Relaxed structures: P63/mmc PtSn(10-10) on Pm-3m BaZrO3(100)

3 cells of PtSn(10-10) on 4 of BaZrO3(100), with [1-210] along [010]; the film is strained by +2.3% and +1.6% in the plane and −1.9% along its normal. The learned potential PET-MAD placed the film on the substrate, for up to three pairs of terminations. DFT then relaxed up to 6 Å on each side of the interface, with the rest of the substrate held and the rest of the film rigid, and the same atoms of each slab alone.

The interface (20 Ba, 60 O, 24 Pt, 24 Sn and 20 Zr atoms), relaxed in r2SCAN+rVV10:
148
Lattice="4.1947 0 0 0 16.7788 0 0 0 48" pbc="T T F"
O 0.002 2.095 7.377
Zr 2.095 2.093 7.405
O 2.101 4.192 7.378
O 0.002 6.289 7.377
Zr 2.095 6.288 7.405
O 2.101 8.387 7.378
O 0.002 10.484 7.377
Zr 2.095 10.483 7.405
O 2.101 12.582 7.378
O 0.002 14.679 7.377
Zr 2.095 14.677 7.405
O 2.101 16.776 7.378
Ba 4.193 4.192 9.312
Ba 4.193 8.387 9.312
Ba 4.193 12.581 9.312
Ba 4.193 16.776 9.312
O 2.1 2.096 9.388
O 2.1 6.29 9.388
O 2.1 10.485 9.388
O 2.1 14.68 9.388
O 2.1 -0.001 11.5
O 0.001 2.095 11.498
Zr 2.095 2.096 11.508
O 2.1 4.194 11.5
O 0.001 6.289 11.498
Zr 2.095 6.291 11.508
O 2.1 8.388 11.5
O 0.001 10.484 11.498
Zr 2.095 10.486 11.508
O 2.1 12.583 11.5
O 0.001 14.679 11.498
Zr 2.095 14.68 11.508
Ba 0 0 13.583
O 2.097 2.097 13.583
Ba 0 4.195 13.583
O 2.097 6.292 13.583
Ba 0 8.389 13.583
O 2.097 10.487 13.583
Ba 0 12.584 13.583
O 2.097 14.681 13.583
O 2.097 0 15.68
O 0 2.097 15.68
Zr 2.097 2.097 15.68
O 2.097 4.195 15.68
O 0 6.292 15.68
Zr 2.097 6.292 15.68
O 2.097 8.389 15.68
O 0 10.487 15.68
Zr 2.097 10.487 15.68
O 2.097 12.584 15.68
O 0 14.681 15.68
Zr 2.097 14.681 15.68
Ba 0 0 17.777
O 2.097 2.097 17.777
Ba 0 4.195 17.777
O 2.097 6.292 17.777
Ba 0 8.389 17.777
O 2.097 10.487 17.777
Ba 0 12.584 17.777
O 2.097 14.681 17.777
O 2.097 0 19.875
O 0 2.097 19.875
Zr 2.097 2.097 19.875
O 2.097 4.195 19.875
O 0 6.292 19.875
Zr 2.097 6.292 19.875
O 2.097 8.389 19.875
O 0 10.487 19.875
Zr 2.097 10.487 19.875
O 2.097 12.584 19.875
O 0 14.681 19.875
Zr 2.097 14.681 19.875
Ba 4.193 4.194 21.912
O 2.099 6.293 21.881
Ba 4.194 8.391 21.913
Ba 4.194 0 22.003
O 2.098 2.016 21.994
O 2.098 10.57 21.995
Ba 4.194 12.585 22.003
O 2.098 14.681 22.042
O 2.099 4.194 23.887
O 0.001 6.292 23.894
O 2.099 8.391 23.889
Zr 2.097 6.292 23.963
O 0.001 2.101 24.114
Zr 2.097 2.146 24.111
Zr 2.097 10.437 24.111
O 0.001 10.484 24.113
O 0.001 14.682 24.144
Zr 2.097 14.681 24.182
O 2.099 0.023 24.262
O 2.099 12.562 24.267
Ba 0 4.415 25.948
O 2.099 6.294 25.948
Ba 0 8.161 25.953
Ba 0 0.169 26.178
O 2.098 2.426 26.228
O 2.099 10.165 26.23
Ba 4.193 12.408 26.182
O 2.098 14.69 26.296
Sn 2.098 3.215 28.387
Sn 2.098 9.38 28.387
Sn 2.098 14.686 28.413
Pt 0 4.864 29.25
Pt 0 7.731 29.251
Pt 0.001 13.299 29.335
Pt 0.001 16.075 29.336
Pt 0.001 2.034 29.401
Pt 0.001 10.561 29.401
Sn 2.098 6.297 30.249
Sn 2.098 0.651 30.401
Sn 2.098 11.944 30.402
Sn 0 3.535 31.667
Sn 0 9.06 31.668
Sn 0 14.687 31.715
Pt 2.098 4.915 32.714
Pt 2.098 7.68 32.714
Pt 2.098 2.11 32.758
Pt 2.097 10.486 32.758
Pt 2.098 13.284 32.779
Pt 2.098 16.091 32.779
Sn 0 0.705 33.88
Sn 0 6.298 33.88
Sn 0 11.89 33.88
Sn 2.098 3.501 35.114
Sn 2.098 9.094 35.114
Sn 2.098 14.687 35.114
Pt 4.193 2.104 36.23
Pt 0 4.898 36.232
Pt 4.193 7.697 36.23
Pt 0 10.491 36.232
Pt 4.193 13.29 36.23
Pt 0 16.084 36.232
Sn 2.098 0.707 37.343
Sn 2.098 6.3 37.343
Sn 2.098 11.893 37.343
Sn 4.193 3.503 38.594
Sn 4.193 9.096 38.594
Sn 4.193 14.689 38.594
Pt 2.094 2.124 39.654
Pt 2.094 4.886 39.652
Pt 2.094 7.717 39.654
Pt 2.094 10.479 39.652
Pt 2.094 13.31 39.654
Pt 2.094 16.071 39.652
Sn 4.193 0.709 40.627
Sn 4.193 6.302 40.627
Sn 4.193 11.895 40.627

The strained slab of P63/mmc PtSn(10-10) alone (24 Pt and 24 Sn atoms), relaxed in r2SCAN+rVV10:
48
Lattice="4.1947 0 0 0 16.7788 0 0 0 25.6" pbc="T T F"
Sn 2.097 3.502 6.697
Sn 2.097 9.095 6.697
Sn 2.097 14.688 6.697
Pt 0 2.104 7.693
Pt 0 4.901 7.693
Pt 0 7.697 7.693
Pt 0 10.494 7.693
Pt 0 13.29 7.693
Pt 0 16.087 7.693
Sn 2.098 0.706 8.659
Sn 2.098 6.299 8.659
Sn 2.098 11.892 8.659
Sn 0 3.502 9.985
Sn 0 9.095 9.985
Sn 0 14.688 9.985
Pt 2.097 2.096 11.058
Pt 2.098 4.909 11.058
Pt 2.097 7.689 11.058
Pt 2.098 10.502 11.058
Pt 2.097 13.281 11.058
Pt 2.098 16.095 11.058
Sn 0 0.705 12.184
Sn 0 6.298 12.184
Sn 0 11.891 12.184
Sn 2.098 3.502 13.417
Sn 2.098 9.095 13.417
Sn 2.098 14.688 13.417
Pt 4.192 2.105 14.534
Pt 0 4.899 14.536
Pt 4.192 7.698 14.534
Pt 0 10.492 14.536
Pt 4.192 13.291 14.534
Pt 0 16.085 14.536
Sn 2.098 0.708 15.647
Sn 2.098 6.301 15.647
Sn 2.098 11.894 15.647
Sn 4.193 3.504 16.898
Sn 4.193 9.097 16.898
Sn 4.193 14.69 16.898
Pt 2.094 2.125 17.958
Pt 2.094 4.886 17.956
Pt 2.094 7.718 17.958
Pt 2.094 10.479 17.956
Pt 2.094 13.311 17.958
Pt 2.094 16.072 17.956
Sn 4.193 0.71 18.931
Sn 4.193 6.303 18.931
Sn 4.193 11.896 18.931

The interface (20 Ba, 60 O, 24 Pt, 24 Sn and 20 Zr atoms), relaxed in r2SCAN+rVV10:
148
Lattice="4.1947 0 0 0 16.7788 0 0 0 48" pbc="T T F"
O 2.089 2.092 7.441
O 2.089 6.287 7.441
O 2.089 10.481 7.441
O 2.089 14.676 7.441
Ba 0.007 0.002 7.591
Ba 0.007 4.197 7.591
Ba 0.007 8.392 7.591
Ba 0.007 12.586 7.591
Zr 2.098 2.097 9.483
O 4.193 2.091 9.509
O 2.095 4.192 9.509
Zr 2.098 6.291 9.483
O 4.193 6.285 9.509
O 2.095 8.387 9.509
Zr 2.098 10.486 9.483
O 4.193 10.48 9.509
O 2.095 12.582 9.509
Zr 2.098 14.681 9.483
O 4.193 14.675 9.509
O 2.095 16.776 9.509
O 2.097 2.096 11.633
O 2.097 6.29 11.633
O 2.097 10.485 11.633
O 2.097 14.68 11.633
Ba 0 -0.001 11.656
Ba 0 4.194 11.656
Ba 0 8.389 11.656
Ba 0 12.583 11.656
O 2.097 0 13.723
O 0 2.097 13.723
Zr 2.097 2.097 13.723
O 2.097 4.195 13.723
O 0 6.292 13.723
Zr 2.097 6.292 13.723
O 2.097 8.389 13.723
O 0 10.487 13.723
Zr 2.097 10.487 13.723
O 2.097 12.584 13.723
O 0 14.681 13.723
Zr 2.097 14.681 13.723
Ba 0 0 15.82
O 2.097 2.097 15.82
Ba 0 4.195 15.82
O 2.097 6.292 15.82
Ba 0 8.389 15.82
O 2.097 10.487 15.82
Ba 0 12.584 15.82
O 2.097 14.681 15.82
O 2.097 0 17.918
O 0 2.097 17.918
Zr 2.097 2.097 17.918
O 2.097 4.195 17.918
O 0 6.292 17.918
Zr 2.097 6.292 17.918
O 2.097 8.389 17.918
O 0 10.487 17.918
Zr 2.097 10.487 17.918
O 2.097 12.584 17.918
O 0 14.681 17.918
Zr 2.097 14.681 17.918
Ba 0 0 20.015
O 2.097 2.097 20.015
Ba 0 4.195 20.015
O 2.097 6.292 20.015
Ba 0 8.389 20.015
O 2.097 10.487 20.015
Ba 0 12.584 20.015
O 2.097 14.681 20.015
O 0 2.059 22.117
Zr 2.097 2.119 22.103
O 2.097 4.187 22.079
O 0 6.292 22.099
Zr 2.098 6.292 22.129
O 2.097 8.397 22.079
O 0 10.525 22.117
Zr 2.097 10.465 22.103
O 2.098 12.592 22.085
O 0 14.681 22.136
Zr 2.097 14.682 22.076
O 2.098 16.771 22.085
Ba 0 0.023 24.15
O 2.097 2.065 24.22
O 2.097 6.292 24.214
O 2.097 10.519 24.22
Ba 0 12.562 24.15
O 2.098 14.681 24.201
Ba 0.001 4.266 24.278
Ba 0 8.319 24.277
O 2.097 12.589 26.013
O 2.097 16.774 26.012
O 2.097 4.176 26.07
O 2.097 8.408 26.07
O 4.194 6.292 26.188
Zr 2.097 14.682 26.19
Zr 2.097 2.053 26.257
Zr 2.099 6.293 26.342
Zr 2.097 10.532 26.257
O 0 2.281 26.416
O 0 10.304 26.416
O 0 14.682 26.371
Sn 0 3.492 28.364
Sn 0 9.093 28.364
Sn 0 14.682 28.597
Pt 2.097 4.934 29.227
Pt 2.097 7.651 29.227
Pt 2.097 2.116 29.292
Pt 2.097 10.468 29.292
Pt 2.097 13.256 29.287
Pt 2.097 16.108 29.287
Sn 0 0.733 30.301
Sn 0 6.292 30.318
Sn 0 11.852 30.301
Sn 2.097 3.544 31.639
Sn 2.097 9.041 31.639
Sn 2.097 14.682 31.651
Pt 0 2.101 32.703
Pt 0 4.904 32.722
Pt 0 7.68 32.722
Pt 0 10.484 32.703
Pt 0 13.276 32.693
Pt 0 16.087 32.693
Sn 2.097 0.699 33.836
Sn 2.097 6.292 33.836
Sn 2.097 11.885 33.836
Sn 0 3.496 35.07
Sn 0 9.089 35.07
Sn 0 14.682 35.07
Pt 2.095 2.099 36.187
Pt 2.097 4.893 36.188
Pt 2.095 7.692 36.187
Pt 2.097 10.486 36.188
Pt 2.095 13.285 36.187
Pt 2.097 16.079 36.188
Sn 0 0.701 37.299
Sn 0 6.294 37.299
Sn 0 11.887 37.299
Sn 2.095 3.497 38.55
Sn 2.095 9.09 38.55
Sn 2.095 14.683 38.55
Pt 4.191 2.118 39.61
Pt 4.191 4.88 39.608
Pt 4.191 7.711 39.61
Pt 4.191 10.473 39.608
Pt 4.191 13.304 39.61
Pt 4.191 16.066 39.608
Sn 2.096 0.704 40.583
Sn 2.096 6.297 40.583
Sn 2.096 11.89 40.583
